Relaxed surfaces of Ca2Rh3Ga5 (Ibam)

Miller indices refer to the conventional cell with roughly a = 9.8 Å, b = 12.9 Å, c = 5.8 Å. A slab's termination, or an adsorbate's site, needn't be the most stable one. Unless it was free, the lattice is the bulk crystal's, which may come from another functional.

A (010) slab (8 Ca, 20 Ga and 12 Rh atoms), relaxed in r2SCAN:
40
Lattice="5.7686 0 0 0 9.7517 0 0 0 28.9889" pbc="T T F"
Ga 1.442 0 7.965
Ga 4.326 0 7.965
Rh 0 1.238 9.451
Rh 2.884 8.513 9.451
Ca 2.884 2.519 9.692
Ca 0 7.233 9.692
Ga 0 3.642 9.93
Ga 2.884 6.109 9.93
Ga 1.442 0 11.147
Ga 4.326 0 11.147
Rh 1.442 4.876 11.45
Rh 4.326 4.876 11.45
Ga 2.884 3.203 12.63
Ga 0 6.548 12.63
Ca 0 2.229 12.928
Ca 2.884 7.523 12.928
Rh 2.884 0.829 13.027
Rh 0 8.922 13.027
Ga 1.442 4.876 14.091
Ga 4.326 4.876 14.091
Ga 1.442 0 14.898
Ga 4.326 0 14.898
Rh 0 4.046 15.962
Rh 2.884 5.705 15.962
Ca 2.884 2.647 16.061
Ca 0 7.105 16.061
Ga 0 1.672 16.358
Ga 2.884 8.079 16.358
Rh 1.442 0 17.539
Rh 4.326 0 17.539
Ga 1.442 4.876 17.842
Ga 4.326 4.876 17.842
Ga 2.884 1.233 19.059
Ga 0 8.518 19.059
Ca 0 2.357 19.297
Ca 2.884 7.395 19.297
Rh 2.884 3.638 19.538
Rh 0 6.114 19.538
Ga 1.442 4.876 21.023
Ga 4.326 4.876 21.023

A (010) slab with O added as an adsorbate (16 Ca, 40 Ga, 1 O and 24 Rh atoms), relaxed in r2SCAN with the first 40 atoms held:
81
Lattice="5.7686 9.7517 0 -5.7686 9.7517 0 0 0 28.9889" pbc="T T F"
Ga -4.326 9.752 6.715
Ga -1.442 9.752 6.715
Ga 1.442 9.752 6.715
Ga 4.326 9.752 6.715
Rh 0 1.238 8.201
Rh -2.884 8.513 8.201
Rh 2.884 8.513 8.201
Rh 0 10.99 8.201
Ca 0 7.233 8.442
Ca -2.884 12.271 8.442
Ca 2.884 12.271 8.442
Ca 0 16.984 8.442
Ga 0 3.642 8.68
Ga -2.884 6.109 8.68
Ga 2.884 6.109 8.68
Ga 0 13.394 8.68
Ga -4.326 9.752 9.897
Ga -1.442 9.752 9.897
Ga 1.442 9.752 9.897
Ga 4.326 9.752 9.897
Rh -1.442 4.876 10.2
Rh 1.442 4.876 10.2
Rh -1.442 14.628 10.2
Rh 1.442 14.628 10.2
Ga 0 6.548 11.38
Ga -2.884 12.955 11.38
Ga 2.884 12.955 11.38
Ga 0 16.3 11.38
Ca 0 2.229 11.678
Ca -2.884 7.523 11.678
Ca 2.884 7.523 11.678
Ca 0 11.981 11.678
Rh 0 8.922 11.777
Rh -2.884 10.581 11.777
Rh 2.884 10.581 11.777
Rh 0 18.674 11.777
Ga -1.442 4.876 12.841
Ga 1.442 4.876 12.841
Ga -1.442 14.628 12.841
Ga 1.442 14.628 12.841
Ga -4.314 9.737 13.645
Ga 4.314 9.737 13.645
Ga -1.43 9.779 13.666
Ga 1.43 9.779 13.666
Rh 0 4.042 14.685
Rh -2.89 5.692 14.714
Rh 2.89 5.692 14.714
Ca 0 7.127 14.722
Rh 0 13.793 14.699
Ca -2.891 12.395 14.794
Ca 2.891 12.395 14.794
Ca 0 16.864 14.822
Ga 0 1.67 15.094
Ga -2.87 8.065 15.128
Ga 2.87 8.065 15.128
Ga 0 11.443 15.26
Rh -1.429 9.704 16.324
Rh 1.429 9.704 16.324
Rh -4.322 9.757 16.27
Rh 4.322 9.757 16.27
Ga -1.398 4.923 16.555
Ga 1.398 4.923 16.555
Ga -1.424 14.607 16.593
Ga 1.424 14.607 16.593
Ga 0 8.34 17.769
Ga -2.872 11.021 17.763
Ga 2.872 11.021 17.763
Ga 0 18.348 17.836
Ca 0 2.373 18.033
Ca -2.921 7.355 18.075
Ca 2.921 7.355 18.075
Rh -2.988 13.426 18.204
Rh 2.988 13.426 18.204
Rh 0 15.938 18.175
Rh 0 5.953 18.408
Ca 0 12.063 18.404
Ga -1.411 14.598 19.719
Ga 1.411 14.598 19.719
Ga -1.557 4.88 19.892
Ga 1.557 4.88 19.892
O 0 13.427 20.19

A (010) slab with O added as an adsorbate (16 Ca, 40 Ga, 1 O and 24 Rh atoms), relaxed in r2SCAN with the first 40 atoms held:
81
Lattice="5.7686 9.7517 0 -5.7686 9.7517 0 0 0 28.9889" pbc="T T F"
Ga -4.326 9.752 6.715
Ga -1.442 9.752 6.715
Ga 1.442 9.752 6.715
Ga 4.326 9.752 6.715
Rh 0 1.238 8.201
Rh -2.884 8.513 8.201
Rh 2.884 8.513 8.201
Rh 0 10.99 8.201
Ca 0 7.233 8.442
Ca -2.884 12.271 8.442
Ca 2.884 12.271 8.442
Ca 0 16.984 8.442
Ga 0 3.642 8.68
Ga -2.884 6.109 8.68
Ga 2.884 6.109 8.68
Ga 0 13.394 8.68
Ga -4.326 9.752 9.897
Ga -1.442 9.752 9.897
Ga 1.442 9.752 9.897
Ga 4.326 9.752 9.897
Rh -1.442 4.876 10.2
Rh 1.442 4.876 10.2
Rh -1.442 14.628 10.2
Rh 1.442 14.628 10.2
Ga 0 6.548 11.38
Ga -2.884 12.955 11.38
Ga 2.884 12.955 11.38
Ga 0 16.3 11.38
Ca 0 2.229 11.678
Ca -2.884 7.523 11.678
Ca 2.884 7.523 11.678
Ca 0 11.981 11.678
Rh 0 8.922 11.777
Rh -2.884 10.581 11.777
Rh 2.884 10.581 11.777
Rh 0 18.674 11.777
Ga -1.442 4.876 12.841
Ga 1.442 4.876 12.841
Ga -1.442 14.628 12.841
Ga 1.442 14.628 12.841
Ga -1.447 9.745 13.642
Ga -4.326 9.752 13.641
Ga 1.442 9.752 13.64
Ga 4.332 9.758 13.642
Rh 0.009 4.067 14.713
Rh -2.894 5.685 14.713
Rh 2.874 5.687 14.726
Rh 0.011 13.816 14.726
Ca 0.022 7.099 14.808
Ca -2.895 12.376 14.834
Ca 2.863 12.404 14.808
Ca 0.01 16.879 14.834
Ga 2.883 8.07 15.079
Ga 0.001 11.434 15.079
Ga -0.049 1.737 15.183
Ga -2.836 8.014 15.183
Rh -4.326 9.752 16.142
Rh 4.336 9.742 16.253
Rh -1.452 9.761 16.253
Rh 1.442 9.752 16.259
Ga 1.416 4.837 16.633
Ga -1.442 4.876 16.614
Ga -1.442 14.628 16.58
Ga 1.468 14.666 16.633
Ga -0.018 8.538 17.783
Ga 2.902 10.965 17.783
Ga -2.799 10.958 17.87
Ga -0.085 18.297 17.87
Ca 2.839 7.373 18.015
Ca 0.045 12.13 18.015
Ca 0.123 2.017 18.305
Rh -0.046 6.153 18.272
Ca -3.007 7.735 18.305
Rh -2.834 13.39 18.302
Rh 2.93 13.35 18.272
Rh -0.05 15.865 18.302
O -4.326 9.752 18.485
Ga 1.388 4.84 19.699
Ga 1.496 14.664 19.699
Ga -1.442 4.876 19.76
Ga -1.442 14.628 19.836

A (010) slab (16 Ca, 40 Ga and 24 Rh atoms), relaxed in r2SCAN with the first 40 atoms held:
80
Lattice="5.7686 9.7517 0 -5.7686 9.7517 0 0 0 28.9889" pbc="T T F"
Ga -4.326 9.752 6.715
Ga -1.442 9.752 6.715
Ga 1.442 9.752 6.715
Ga 4.326 9.752 6.715
Rh 0 1.238 8.201
Rh -2.884 8.513 8.201
Rh 2.884 8.513 8.201
Rh 0 10.99 8.201
Ca 0 7.233 8.442
Ca -2.884 12.271 8.442
Ca 2.884 12.271 8.442
Ca 0 16.984 8.442
Ga 0 3.642 8.68
Ga -2.884 6.109 8.68
Ga 2.884 6.109 8.68
Ga 0 13.394 8.68
Ga -4.326 9.752 9.897
Ga -1.442 9.752 9.897
Ga 1.442 9.752 9.897
Ga 4.326 9.752 9.897
Rh -1.442 4.876 10.2
Rh 1.442 4.876 10.2
Rh -1.442 14.628 10.2
Rh 1.442 14.628 10.2
Ga 0 6.548 11.38
Ga -2.884 12.955 11.38
Ga 2.884 12.955 11.38
Ga 0 16.3 11.38
Ca 0 2.229 11.678
Ca -2.884 7.523 11.678
Ca 2.884 7.523 11.678
Ca 0 11.981 11.678
Rh 0 8.922 11.777
Rh -2.884 10.581 11.777
Rh 2.884 10.581 11.777
Rh 0 18.674 11.777
Ga -1.442 4.876 12.841
Ga 1.442 4.876 12.841
Ga -1.442 14.628 12.841
Ga 1.442 14.628 12.841
Ga -4.325 9.751 13.649
Ga -1.441 9.753 13.648
Ga 1.441 9.753 13.648
Ga 4.325 9.751 13.649
Rh 0 4.04 14.71
Rh -2.887 5.709 14.711
Rh 2.887 5.709 14.711
Rh 0 13.802 14.713
Ca 0 7.102 14.811
Ca -2.885 12.398 14.809
Ca 2.885 12.398 14.809
Ca 0 16.862 14.81
Ga 0 1.667 15.109
Ga -2.883 8.082 15.109
Ga 2.883 8.082 15.109
Ga 0 11.428 15.106
Rh -4.327 9.75 16.293
Rh -1.442 9.756 16.288
Rh 1.442 9.756 16.288
Rh 4.327 9.75 16.293
Ga -1.443 4.874 16.59
Ga 1.443 4.874 16.59
Ga -1.442 14.63 16.594
Ga 1.442 14.63 16.594
Ga 0 8.52 17.806
Ga -2.884 10.987 17.81
Ga 2.884 10.987 17.81
Ga 0 18.264 17.81
Ca 0 2.357 18.043
Ca -2.88 7.393 18.047
Ca 2.88 7.393 18.047
Ca 0 12.11 18.046
Rh 0 6.113 18.283
Rh -2.882 13.393 18.291
Rh 2.882 13.393 18.291
Rh 0 15.858 18.296
Ga -1.433 4.87 19.774
Ga 1.433 4.87 19.774
Ga -1.447 14.629 19.78
Ga 1.447 14.629 19.78

A (010) slab with O2H added as an adsorbate (16 Ca, 40 Ga, 1 H, 2 O and 24 Rh atoms), relaxed in r2SCAN with the first 40 atoms held:
83
Lattice="5.7686 9.7517 0 -5.7686 9.7517 0 0 0 28.9889" pbc="T T F"
Ga -4.326 9.752 6.715
Ga -1.442 9.752 6.715
Ga 1.442 9.752 6.715
Ga 4.326 9.752 6.715
Rh 0 1.238 8.201
Rh -2.884 8.513 8.201
Rh 2.884 8.513 8.201
Rh 0 10.99 8.201
Ca 0 7.233 8.442
Ca -2.884 12.271 8.442
Ca 2.884 12.271 8.442
Ca 0 16.984 8.442
Ga 0 3.642 8.68
Ga -2.884 6.109 8.68
Ga 2.884 6.109 8.68
Ga 0 13.394 8.68
Ga -4.326 9.752 9.897
Ga -1.442 9.752 9.897
Ga 1.442 9.752 9.897
Ga 4.326 9.752 9.897
Rh -1.442 4.876 10.2
Rh 1.442 4.876 10.2
Rh -1.442 14.628 10.2
Rh 1.442 14.628 10.2
Ga 0 6.548 11.38
Ga -2.884 12.955 11.38
Ga 2.884 12.955 11.38
Ga 0 16.3 11.38
Ca 0 2.229 11.678
Ca -2.884 7.523 11.678
Ca 2.884 7.523 11.678
Ca 0 11.981 11.678
Rh 0 8.922 11.777
Rh -2.884 10.581 11.777
Rh 2.884 10.581 11.777
Rh 0 18.674 11.777
Ga -1.442 4.876 12.841
Ga 1.442 4.876 12.841
Ga -1.442 14.628 12.841
Ga 1.442 14.628 12.841
Ga -4.322 9.773 13.587
Ga 4.327 9.759 13.644
Ga -1.464 9.799 13.697
Ga 1.417 9.794 13.666
Rh -0.028 4.083 14.699
Rh -2.858 5.588 14.749
Rh 2.919 5.657 14.736
Ca -0.02 7.126 14.653
Ca -2.886 12.428 14.737
Rh 0.013 13.81 14.713
Ca 2.884 12.379 14.808
Ca 0.041 16.912 14.8
Ga 2.864 8.043 15.063
Ga -0.011 1.766 15.265
Ga -0.018 11.473 15.338
Ga -2.838 7.645 15.992
Rh -4.267 9.688 15.991
Rh 4.348 9.722 16.221
Rh -1.5 9.694 16.293
Rh 1.402 9.657 16.293
Ga 1.377 4.912 16.542
Ga 1.447 14.589 16.633
Ga -1.311 14.699 16.603
Ga -1.404 4.89 16.682
Ga -0.079 8.205 17.634
Ga -3.039 11.251 17.576
Ga 2.897 10.937 17.739
Ca 2.975 7.485 18.007
Rh 0.209 16.36 17.975
Ga 0.112 18.788 17.983
Rh 2.88 13.318 18.227
Rh -2.929 13.643 18.209
Ca 0.015 2.429 18.436
Rh 0.193 5.923 18.469
Ca -0.146 11.614 18.596
O -4.424 10.319 18.834
Ca -2.79 8.766 19.279
Ga -1.12 14.81 19.369
Ga 1.41 14.855 19.455
Ga -1.781 5.272 19.591
Ga 1.843 5.136 20.007
O -1.446 10.412 19.979
H -1.816 10.98 20.664

A (010) slab with O2H added as an adsorbate (16 Ca, 40 Ga, 1 H, 2 O and 24 Rh atoms), relaxed in r2SCAN with the first 40 atoms held:
83
Lattice="5.7686 9.7517 0 -5.7686 9.7517 0 0 0 28.9889" pbc="T T F"
Ga -4.326 9.752 6.715
Ga -1.442 9.752 6.715
Ga 1.442 9.752 6.715
Ga 4.326 9.752 6.715
Rh 0 1.238 8.201
Rh -2.884 8.513 8.201
Rh 2.884 8.513 8.201
Rh 0 10.99 8.201
Ca 0 7.233 8.442
Ca -2.884 12.271 8.442
Ca 2.884 12.271 8.442
Ca 0 16.984 8.442
Ga 0 3.642 8.68
Ga -2.884 6.109 8.68
Ga 2.884 6.109 8.68
Ga 0 13.394 8.68
Ga -4.326 9.752 9.897
Ga -1.442 9.752 9.897
Ga 1.442 9.752 9.897
Ga 4.326 9.752 9.897
Rh -1.442 4.876 10.2
Rh 1.442 4.876 10.2
Rh -1.442 14.628 10.2
Rh 1.442 14.628 10.2
Ga 0 6.548 11.38
Ga -2.884 12.955 11.38
Ga 2.884 12.955 11.38
Ga 0 16.3 11.38
Ca 0 2.229 11.678
Ca -2.884 7.523 11.678
Ca 2.884 7.523 11.678
Ca 0 11.981 11.678
Rh 0 8.922 11.777
Rh -2.884 10.581 11.777
Rh 2.884 10.581 11.777
Rh 0 18.674 11.777
Ga -1.442 4.876 12.841
Ga 1.442 4.876 12.841
Ga -1.442 14.628 12.841
Ga 1.442 14.628 12.841
Ga -4.331 9.781 13.643
Ga -1.436 9.782 13.644
Ga 1.47 9.756 13.659
Ga 4.297 9.755 13.659
Rh 0.008 4.099 14.735
Rh -2.885 5.741 14.671
Rh 2.885 5.724 14.694
Ca -0.005 7.155 14.727
Rh -0.008 13.851 14.734
Ca 0.005 16.907 14.726
Ca -2.884 12.439 14.84
Ca 2.884 12.4 14.891
Ga 0.006 1.717 15.089
Ga -2.884 8.11 15.113
Ga -0.006 11.469 15.094
Ga 2.884 7.981 15.501
Rh -4.335 9.79 16.267
Rh -1.433 9.789 16.269
Rh 1.463 9.831 16.271
Rh 4.306 9.832 16.27
Ga -1.464 4.96 16.551
Ga 1.459 5.032 16.611
Ga 1.463 14.712 16.552
Ga -1.457 14.786 16.614
Ga 0.052 8.479 17.697
Ga -0.052 18.231 17.695
Ga -2.885 10.952 17.833
Ca 0.039 2.488 18.011
Ga 2.884 10.983 17.999
Ca -0.042 12.239 18.018
Ca -2.883 7.503 18.073
Rh -2.884 13.376 18.138
Rh -0.111 6.122 18.276
Rh 2.884 13.479 18.267
Rh 0.114 15.875 18.279
Ca 2.886 7.857 19.044
Ga 1.492 4.955 19.696
O 2.876 9.975 19.704
Ga -1.492 14.705 19.696
Ga -1.494 4.935 19.843
Ga 1.497 14.687 19.846
O 2.885 6.047 20.359
H 2.886 10.565 20.461

A (010) slab with O2H added as an adsorbate (16 Ca, 40 Ga, 1 H, 2 O and 24 Rh atoms), relaxed in r2SCAN with the first 40 atoms held:
83
Lattice="5.7686 9.7517 0 -5.7686 9.7517 0 0 0 28.9889" pbc="T T F"
Ga -4.326 9.752 6.715
Ga -1.442 9.752 6.715
Ga 1.442 9.752 6.715
Ga 4.326 9.752 6.715
Rh 0 1.238 8.201
Rh -2.884 8.513 8.201
Rh 2.884 8.513 8.201
Rh 0 10.99 8.201
Ca 0 7.233 8.442
Ca -2.884 12.271 8.442
Ca 2.884 12.271 8.442
Ca 0 16.984 8.442
Ga 0 3.642 8.68
Ga -2.884 6.109 8.68
Ga 2.884 6.109 8.68
Ga 0 13.394 8.68
Ga -4.326 9.752 9.897
Ga -1.442 9.752 9.897
Ga 1.442 9.752 9.897
Ga 4.326 9.752 9.897
Rh -1.442 4.876 10.2
Rh 1.442 4.876 10.2
Rh -1.442 14.628 10.2
Rh 1.442 14.628 10.2
Ga 0 6.548 11.38
Ga -2.884 12.955 11.38
Ga 2.884 12.955 11.38
Ga 0 16.3 11.38
Ca 0 2.229 11.678
Ca -2.884 7.523 11.678
Ca 2.884 7.523 11.678
Ca 0 11.981 11.678
Rh 0 8.922 11.777
Rh -2.884 10.581 11.777
Rh 2.884 10.581 11.777
Rh 0 18.674 11.777
Ga -1.442 4.876 12.841
Ga 1.442 4.876 12.841
Ga -1.442 14.628 12.841
Ga 1.442 14.628 12.841
Ga -4.34 9.775 13.638
Ga -1.436 9.764 13.648
Ga 1.46 9.737 13.672
Ga 4.303 9.743 13.653
Rh 0.023 4.122 14.746
Rh -2.915 5.729 14.672
Rh 2.904 5.691 14.7
Ca -0.008 7.127 14.744
Rh -0.013 13.832 14.737
Ca -2.876 12.416 14.794
Ca 2.84 12.417 14.814
Ca -0.002 16.874 14.762
Ga -0.017 1.742 15.082
Ga -2.896 8.098 15.099
Ga -0.015 11.453 15.125
Ga 2.884 7.987 15.388
Rh -4.315 9.835 16.233
Rh 4.297 9.826 16.237
Rh -1.464 9.777 16.283
Rh 1.428 9.771 16.282
Ga -1.542 4.894 16.506
Ga 1.53 4.943 16.615
Ga 1.384 14.781 16.623
Ga -1.455 14.671 16.663
Ga -0.017 18.292 17.638
Ga -0.007 8.451 17.717
Ga 2.861 10.978 17.817
Ga -2.892 11.063 17.772
Ca 0.012 2.422 18.032
Ca -2.946 7.414 18.033
Rh -0.125 6.047 18.124
Ca -0.045 12.132 18.058
Rh 2.933 13.368 18.221
Rh -0.008 15.97 18.321
Rh -2.965 13.466 18.357
Ca 2.875 7.44 18.88
Ga 1.425 14.497 19.671
Ga -1.475 4.859 19.764
Ga 1.268 4.909 19.873
Ga -1.333 14.384 19.929
O -1.349 16.213 20.041
O 1.76 6.51 20.755
H 2.563 6.406 21.283

A (010) slab with C added as an adsorbate (1 C, 16 Ca, 40 Ga and 24 Rh atoms), relaxed in r2SCAN with the first 40 atoms held:
81
Lattice="5.7686 9.7517 0 -5.7686 9.7517 0 0 0 28.9889" pbc="T T F"
Ga -4.326 9.752 6.715
Ga -1.442 9.752 6.715
Ga 1.442 9.752 6.715
Ga 4.326 9.752 6.715
Rh 0 1.238 8.201
Rh -2.884 8.513 8.201
Rh 2.884 8.513 8.201
Rh 0 10.99 8.201
Ca 0 7.233 8.442
Ca -2.884 12.271 8.442
Ca 2.884 12.271 8.442
Ca 0 16.984 8.442
Ga 0 3.642 8.68
Ga -2.884 6.109 8.68
Ga 2.884 6.109 8.68
Ga 0 13.394 8.68
Ga -4.326 9.752 9.897
Ga -1.442 9.752 9.897
Ga 1.442 9.752 9.897
Ga 4.326 9.752 9.897
Rh -1.442 4.876 10.2
Rh 1.442 4.876 10.2
Rh -1.442 14.628 10.2
Rh 1.442 14.628 10.2
Ga 0 6.548 11.38
Ga -2.884 12.955 11.38
Ga 2.884 12.955 11.38
Ga 0 16.3 11.38
Ca 0 2.229 11.678
Ca -2.884 7.523 11.678
Ca 2.884 7.523 11.678
Ca 0 11.981 11.678
Rh 0 8.922 11.777
Rh -2.884 10.581 11.777
Rh 2.884 10.581 11.777
Rh 0 18.674 11.777
Ga -1.442 4.876 12.841
Ga 1.442 4.876 12.841
Ga -1.442 14.628 12.841
Ga 1.442 14.628 12.841
Ga 4.327 9.725 13.646
Ga -4.326 9.752 13.6
Ga -1.443 9.778 13.646
Ga 1.442 9.752 13.646
Rh 0.008 4.038 14.72
Rh -2.893 5.713 14.72
Rh 2.876 5.687 14.718
Rh 0.008 13.816 14.718
Ca 0.007 7.114 14.814
Ca 2.877 12.39 14.814
Ca -2.913 12.346 14.877
Ca 0.028 16.909 14.877
Ga -0.043 1.673 15.119
Ga -2.841 8.079 15.119
Ga 2.883 8.069 15.089
Ga 0.001 11.435 15.089
Rh -4.326 9.752 16.185
Rh 4.343 9.701 16.303
Rh -1.458 9.802 16.303
Rh 1.442 9.752 16.289
Ga -1.442 4.876 16.599
Ga 1.422 4.853 16.616
Ga -1.442 14.628 16.563
Ga 1.462 14.65 16.616
Ga -0.012 8.546 17.806
Ga 2.896 10.958 17.806
Ca 2.853 7.363 18.029
Ga -2.82 11.019 18.029
Ca 0.031 12.141 18.029
Ga -0.064 18.236 18.029
Ca 0.038 2.229 18.202
Ca -2.922 7.523 18.202
C -4.326 9.752 18.163
Rh -0.031 6.147 18.266
Rh 2.915 13.357 18.266
Rh -2.805 13.487 18.337
Rh -0.079 15.768 18.337
Ga 1.373 4.856 19.743
Ga 1.511 14.648 19.743
Ga -1.442 4.876 19.761
Ga -1.442 14.628 19.943

A (010) slab with C added as an adsorbate (1 C, 16 Ca, 40 Ga and 24 Rh atoms), relaxed in r2SCAN with the first 40 atoms held:
81
Lattice="5.7686 9.7517 0 -5.7686 9.7517 0 0 0 28.9889" pbc="T T F"
Ga -4.326 9.752 6.715
Ga -1.442 9.752 6.715
Ga 1.442 9.752 6.715
Ga 4.326 9.752 6.715
Rh 0 1.238 8.201
Rh -2.884 8.513 8.201
Rh 2.884 8.513 8.201
Rh 0 10.99 8.201
Ca 0 7.233 8.442
Ca -2.884 12.271 8.442
Ca 2.884 12.271 8.442
Ca 0 16.984 8.442
Ga 0 3.642 8.68
Ga -2.884 6.109 8.68
Ga 2.884 6.109 8.68
Ga 0 13.394 8.68
Ga -4.326 9.752 9.897
Ga -1.442 9.752 9.897
Ga 1.442 9.752 9.897
Ga 4.326 9.752 9.897
Rh -1.442 4.876 10.2
Rh 1.442 4.876 10.2
Rh -1.442 14.628 10.2
Rh 1.442 14.628 10.2
Ga 0 6.548 11.38
Ga -2.884 12.955 11.38
Ga 2.884 12.955 11.38
Ga 0 16.3 11.38
Ca 0 2.229 11.678
Ca -2.884 7.523 11.678
Ca 2.884 7.523 11.678
Ca 0 11.981 11.678
Rh 0 8.922 11.777
Rh -2.884 10.581 11.777
Rh 2.884 10.581 11.777
Rh 0 18.674 11.777
Ga -1.442 4.876 12.841
Ga 1.442 4.876 12.841
Ga -1.442 14.628 12.841
Ga 1.442 14.628 12.841
Ga -1.439 9.742 13.659
Ga 1.455 9.721 13.657
Ga 4.327 9.741 13.667
Ga -4.344 9.761 13.656
Rh -0.045 4.08 14.737
Rh -2.839 5.703 14.701
Rh 2.918 5.674 14.72
Ca -2.878 12.39 14.723
Ca 2.873 12.394 14.706
Rh -0.031 13.803 14.717
Ca 0.012 16.844 14.714
Ca 0.004 7.088 14.794
Ga -2.89 8.075 15.141
Ga 0.005 11.43 15.144
Ga -0.015 1.707 15.16
Ga 2.909 8.047 15.18
Rh -4.342 9.76 16.286
Rh -1.459 9.769 16.309
Rh 1.465 9.763 16.284
Rh 4.307 9.781 16.315
Ga 1.476 4.806 16.541
Ga 1.471 14.631 16.503
Ga -1.414 14.608 16.643
Ga -1.531 4.818 16.657
Ga -0.021 18.097 17.643
Ga 0.038 8.439 17.732
Ga -2.948 11.145 17.715
Ga 2.868 11.18 17.699
Ca -0.056 2.365 18.089
Ca 2.932 7.26 18.113
Ca -2.871 7.53 18.115
Ca -0.047 11.956 18.114
Rh 0.107 6.023 18.232
Rh 0.244 15.696 18.342
Rh -2.981 13.531 18.402
Rh 2.481 13.524 18.492
C 0.804 13.917 19.543
Ga -1.558 5.062 19.679
Ga -1.149 14.126 19.79
Ga 1.278 4.794 19.938
Ga 1.833 15.396 20.404

A (010) slab with H added as an adsorbate (16 Ca, 40 Ga, 1 H and 24 Rh atoms), relaxed in r2SCAN with the first 40 atoms held:
81
Lattice="5.7686 9.7517 0 -5.7686 9.7517 0 0 0 28.9889" pbc="T T F"
Ga -4.326 9.752 6.715
Ga -1.442 9.752 6.715
Ga 1.442 9.752 6.715
Ga 4.326 9.752 6.715
Rh 0 1.238 8.201
Rh -2.884 8.513 8.201
Rh 2.884 8.513 8.201
Rh 0 10.99 8.201
Ca 0 7.233 8.442
Ca -2.884 12.271 8.442
Ca 2.884 12.271 8.442
Ca 0 16.984 8.442
Ga 0 3.642 8.68
Ga -2.884 6.109 8.68
Ga 2.884 6.109 8.68
Ga 0 13.394 8.68
Ga -4.326 9.752 9.897
Ga -1.442 9.752 9.897
Ga 1.442 9.752 9.897
Ga 4.326 9.752 9.897
Rh -1.442 4.876 10.2
Rh 1.442 4.876 10.2
Rh -1.442 14.628 10.2
Rh 1.442 14.628 10.2
Ga 0 6.548 11.38
Ga -2.884 12.955 11.38
Ga 2.884 12.955 11.38
Ga 0 16.3 11.38
Ca 0 2.229 11.678
Ca -2.884 7.523 11.678
Ca 2.884 7.523 11.678
Ca 0 11.981 11.678
Rh 0 8.922 11.777
Rh -2.884 10.581 11.777
Rh 2.884 10.581 11.777
Rh 0 18.674 11.777
Ga -1.442 4.876 12.841
Ga 1.442 4.876 12.841
Ga -1.442 14.628 12.841
Ga 1.442 14.628 12.841
Ga -4.332 9.75 13.649
Ga 1.448 9.753 13.649
Ga -1.442 9.752 13.677
Ga 4.326 9.752 13.65
Rh -0.003 4.058 14.709
Rh -2.875 5.718 14.709
Rh 2.887 5.694 14.709
Ca 0 7.102 14.729
Ca -2.884 12.401 14.729
Rh -0.009 13.785 14.709
Ca 2.875 12.398 14.8
Ca 0.01 16.857 14.8
Ga -0.004 1.689 15.122
Ga -2.864 8.097 15.131
Ga 2.888 8.063 15.122
Ga -0.02 11.407 15.131
Rh 1.442 9.725 16.276
Rh -4.326 9.779 16.276
Rh 4.326 9.752 16.289
Rh -1.442 9.752 16.429
Ga -1.45 4.878 16.588
Ga 1.442 4.876 16.576
Ga -1.434 14.625 16.588
Ga 1.442 14.628 16.575
Ga 0.115 8.317 17.723
Ga -2.999 11.186 17.723
Ga 2.861 10.97 17.798
Ga 0.023 18.285 17.798
Ca -2.873 7.393 18.049
Ca -0.011 12.11 18.049
Ca -0.072 2.404 18.068
Ca 2.956 7.348 18.068
H -1.442 9.752 18.093
Rh 2.862 13.384 18.267
Rh 0.022 15.872 18.267
Rh 0.029 5.967 18.367
Rh -2.913 13.536 18.367
Ga -1.564 4.91 19.821
Ga -1.32 14.594 19.821
Ga 1.442 14.628 19.787
Ga 1.442 4.876 19.961

A (010) slab with H added as an adsorbate (16 Ca, 40 Ga, 1 H and 24 Rh atoms), relaxed in r2SCAN with the first 40 atoms held:
81
Lattice="5.7686 9.7517 0 -5.7686 9.7517 0 0 0 28.9889" pbc="T T F"
Ga -4.326 9.752 6.715
Ga -1.442 9.752 6.715
Ga 1.442 9.752 6.715
Ga 4.326 9.752 6.715
Rh 0 1.238 8.201
Rh -2.884 8.513 8.201
Rh 2.884 8.513 8.201
Rh 0 10.99 8.201
Ca 0 7.233 8.442
Ca -2.884 12.271 8.442
Ca 2.884 12.271 8.442
Ca 0 16.984 8.442
Ga 0 3.642 8.68
Ga -2.884 6.109 8.68
Ga 2.884 6.109 8.68
Ga 0 13.394 8.68
Ga -4.326 9.752 9.897
Ga -1.442 9.752 9.897
Ga 1.442 9.752 9.897
Ga 4.326 9.752 9.897
Rh -1.442 4.876 10.2
Rh 1.442 4.876 10.2
Rh -1.442 14.628 10.2
Rh 1.442 14.628 10.2
Ga 0 6.548 11.38
Ga -2.884 12.955 11.38
Ga 2.884 12.955 11.38
Ga 0 16.3 11.38
Ca 0 2.229 11.678
Ca -2.884 7.523 11.678
Ca 2.884 7.523 11.678
Ca 0 11.981 11.678
Rh 0 8.922 11.777
Rh -2.884 10.581 11.777
Rh 2.884 10.581 11.777
Rh 0 18.674 11.777
Ga -1.442 4.876 12.841
Ga 1.442 4.876 12.841
Ga -1.442 14.628 12.841
Ga 1.442 14.628 12.841
Ga -4.331 9.748 13.648
Ga -1.444 9.738 13.64
Ga 1.436 9.749 13.646
Ga 4.334 9.754 13.646
Rh 0.017 4.047 14.724
Rh -2.888 5.693 14.712
Rh 2.881 5.692 14.732
Rh -0.009 13.797 14.716
Ca 0.012 7.087 14.842
Ca -2.883 12.398 14.783
Ca 2.883 12.389 14.793
Ca -0.01 16.841 14.811
Ga 0.003 1.675 15.107
Ga -2.891 8.066 15.087
Ga 2.89 8.077 15.085
Ga -0.004 11.429 15.11
Rh -4.334 9.736 16.279
Rh -1.437 9.742 16.26
Rh 4.324 9.746 16.285
Rh 1.445 9.752 16.275
Ga -1.448 4.844 16.584
Ga 1.471 4.833 16.647
Ga -1.451 14.605 16.626
Ga 1.444 14.601 16.587
Ga -2.885 10.993 17.728
Ga 0 8.587 17.839
Ga 2.883 10.976 17.809
Ga -0.012 18.25 17.792
Ca -0.019 2.348 18.041
Ca -2.885 7.413 18.028
Ca 2.865 7.395 18.009
Ca 0.012 12.098 18.065
Rh -0.065 6.178 18.237
Rh 2.881 13.383 18.293
Rh 0.042 15.853 18.305
Rh -2.772 13.324 18.47
H -2.23 12.131 19.456
Ga 1.379 4.915 19.67
Ga -1.432 4.895 19.759
Ga 1.475 14.615 19.802
Ga -1.452 14.826 19.829
